Relaxed surfaces of Ce2NiN3 (Immm)

Miller indices refer to the conventional cell with roughly a = 3.4 Å, b = 3.8 Å, c = 12.3 Å. A slab's termination, or an adsorbate's site, needn't be the most stable one. Unless it was free, the lattice is the bulk crystal's, which may come from another functional.

A (103) slab (8 Ce, 12 N and 4 Ni atoms), relaxed in RPBE:
24
Lattice="3.8378 0 0 -1.9189 8.047 0 0 0 26.2012" pbc="T T F"
N 0 1.227 8.228
Ce 1.919 0.206 8.852
N 0 5.502 9.125
Ce 0 3.219 9.293
Ni 1.919 5.831 9.331
N 1.919 2.045 10.369
N 1.919 7.313 10.6
Ce 0 6.011 11.596
Ni 1.919 3.555 11.736
N 0 3.499 11.758
Ce 0 1.066 11.957
N 1.919 5.041 13.087
N 0 7.82 13.114
Ce 0 3.748 14.244
N 0 1.315 14.443
Ni 1.919 1.259 14.465
Ce 1.919 6.85 14.605
N 0 5.548 15.601
N 1.919 2.769 15.832
Ce 0 1.595 16.908
Ni 0 7.03 16.871
N 1.919 7.359 17.077
Ce 1.919 4.608 17.349
N 0 3.587 17.974

A (103) slab with H added as an adsorbate (16 Ce, 1 H, 24 N and 8 Ni atoms), relaxed in RPBE with the first 26 atoms held:
49
Lattice="7.6755 0 0 -1.9189 8.047 0 0 0 26.2012" pbc="T T F"
N 0 1.227 6.978
N 3.838 1.227 6.978
Ce 1.919 0.206 7.602
Ce 5.757 0.206 7.602
N 0 5.502 7.875
N 3.838 5.502 7.875
Ce 0 3.219 8.043
Ce 3.838 3.219 8.043
Ni 1.919 5.831 8.081
Ni 5.757 5.831 8.081
N 1.919 2.045 9.119
N 5.757 2.045 9.119
N 1.919 7.313 9.35
N 5.757 7.313 9.35
Ce 0 6.011 10.346
Ce 3.838 6.011 10.346
N 0 3.499 10.508
N 3.838 3.499 10.508
Ni 1.919 3.555 10.486
Ni 5.757 3.555 10.486
Ce 0 1.066 10.707
Ce 3.838 1.066 10.707
N 1.919 5.041 11.837
N 5.757 5.041 11.837
N 0 7.82 11.864
N 3.838 7.82 11.864
Ce -0.001 3.748 12.977
Ce 3.838 3.741 13
N 0 1.326 13.208
Ni 1.919 1.26 13.227
N 3.838 1.284 13.211
Ni 5.757 1.259 13.228
Ce 1.916 6.851 13.341
Ce 5.76 6.86 13.342
N 0.001 5.513 14.386
N 3.834 5.458 14.446
N 1.945 2.787 14.601
N 5.731 2.784 14.604
Ni 3.863 7.04 15.617
Ni -0.023 7.066 15.611
Ce 3.836 1.527 15.65
Ce 0.004 1.605 15.662
N 1.92 7.356 15.799
N 5.756 7.373 15.82
Ce 5.808 4.645 16.059
Ce 1.87 4.662 16.054
N 0.001 3.627 16.74
N 3.838 3.552 16.992
H 3.834 3.39 18.015

A (103) slab with S added as an adsorbate (16 Ce, 24 N, 8 Ni and 1 S atoms), relaxed in RPBE with the first 26 atoms held:
49
Lattice="7.6755 0 0 -1.9189 8.047 0 0 0 26.2012" pbc="T T F"
N 0 1.227 6.978
N 3.838 1.227 6.978
Ce 1.919 0.206 7.602
Ce 5.757 0.206 7.602
N 0 5.502 7.875
N 3.838 5.502 7.875
Ce 0 3.219 8.043
Ce 3.838 3.219 8.043
Ni 1.919 5.831 8.081
Ni 5.757 5.831 8.081
N 1.919 2.045 9.119
N 5.757 2.045 9.119
N 1.919 7.313 9.35
N 5.757 7.313 9.35
Ce 0 6.011 10.346
Ce 3.838 6.011 10.346
N 0 3.499 10.508
N 3.838 3.499 10.508
Ni 1.919 3.555 10.486
Ni 5.757 3.555 10.486
Ce 0 1.066 10.707
Ce 3.838 1.066 10.707
N 1.919 5.041 11.837
N 5.757 5.041 11.837
N 0 7.82 11.864
N 3.838 7.82 11.864
Ce -0.024 3.722 13.016
Ce 3.821 3.725 12.969
N 0.002 1.292 13.248
Ni 1.918 1.28 13.202
N 3.845 1.279 13.205
Ni 5.765 1.254 13.282
Ce 1.92 6.897 13.284
Ce 5.756 6.874 13.329
N 1.927 2.848 14.479
N 3.925 5.394 14.527
N -0.11 5.344 14.604
N 5.746 2.791 14.741
Ni -0.033 7.047 15.607
Ni 3.852 7.114 15.592
Ce 0.146 1.545 15.731
Ce 3.812 1.517 15.653
N 1.906 7.301 15.681
N 5.749 7.346 15.814
Ce 1.915 4.794 15.925
Ce 5.598 4.708 16.017
N 3.622 3.513 17.07
N 0.805 3.247 17.256
S 2.309 2.705 17.873

A (103) slab with S added as an adsorbate (16 Ce, 24 N, 8 Ni and 1 S atoms), relaxed in RPBE with the first 26 atoms held:
49
Lattice="7.6755 0 0 -1.9189 8.047 0 0 0 26.2012" pbc="T T F"
N 0 1.227 6.978
N 3.838 1.227 6.978
Ce 1.919 0.206 7.602
Ce 5.757 0.206 7.602
N 0 5.502 7.875
N 3.838 5.502 7.875
Ce 0 3.219 8.043
Ce 3.838 3.219 8.043
Ni 1.919 5.831 8.081
Ni 5.757 5.831 8.081
N 1.919 2.045 9.119
N 5.757 2.045 9.119
N 1.919 7.313 9.35
N 5.757 7.313 9.35
Ce 0 6.011 10.346
Ce 3.838 6.011 10.346
N 0 3.499 10.508
N 3.838 3.499 10.508
Ni 1.919 3.555 10.486
Ni 5.757 3.555 10.486
Ce 0 1.066 10.707
Ce 3.838 1.066 10.707
N 1.919 5.041 11.837
N 5.757 5.041 11.837
N 0 7.82 11.864
N 3.838 7.82 11.864
Ce -0.002 3.719 13.018
Ce 3.852 3.708 12.967
Ni 5.754 1.289 13.187
N 3.836 1.247 13.259
N 0.001 1.253 13.257
Ni 1.922 1.269 13.265
Ce 1.922 6.883 13.313
Ce 5.754 6.886 13.309
N 5.733 2.891 14.396
N 3.817 5.374 14.541
N 0.015 5.317 14.635
N 1.948 2.802 14.661
Ni 0.02 7.031 15.628
Ni 3.841 7.082 15.589
Ce -0.109 1.497 15.702
Ce 3.926 1.532 15.712
N 5.768 7.338 15.731
N 1.926 7.35 15.782
Ce 2.061 4.728 15.956
Ce 5.703 4.708 15.965
N 3.709 3.624 17.121
N 6.169 2.534 17.206
S 4.982 3.204 18.175

A (103) slab (16 Ce, 24 N and 8 Ni atoms), relaxed in RPBE with the first 26 atoms held:
48
Lattice="7.6755 0 0 -1.9189 8.047 0 0 0 26.2012" pbc="T T F"
N 0 1.227 6.978
N 3.838 1.227 6.978
Ce 1.919 0.206 7.602
Ce 5.757 0.206 7.602
N 0 5.502 7.875
N 3.838 5.502 7.875
Ce 0 3.219 8.043
Ce 3.838 3.219 8.043
Ni 1.919 5.831 8.081
Ni 5.757 5.831 8.081
N 1.919 2.045 9.119
N 5.757 2.045 9.119
N 1.919 7.313 9.35
N 5.757 7.313 9.35
Ce 0 6.011 10.346
Ce 3.838 6.011 10.346
N 0 3.499 10.508
N 3.838 3.499 10.508
Ni 1.919 3.555 10.486
Ni 5.757 3.555 10.486
Ce 0 1.066 10.707
Ce 3.838 1.066 10.707
N 1.919 5.041 11.837
N 5.757 5.041 11.837
N 0 7.82 11.864
N 3.838 7.82 11.864
Ce -0.002 3.745 13
Ce 3.841 3.754 12.992
N 0 1.317 13.19
Ni 1.919 1.257 13.22
N 3.838 1.323 13.191
Ni 5.756 1.259 13.215
Ce 1.921 6.847 13.349
Ce 5.757 6.852 13.363
N 3.842 5.555 14.344
N -0.004 5.541 14.363
N 1.915 2.763 14.59
N 5.76 2.772 14.579
Ni 0.04 7.034 15.624
Ni 3.798 7.034 15.62
Ce -0.006 1.576 15.669
Ce 3.842 1.618 15.655
N 5.756 7.357 15.794
N 1.918 7.363 15.858
Ce 1.906 4.597 16.107
Ce 5.766 4.624 16.093
N -0.005 3.578 16.732
N 3.837 3.596 16.718
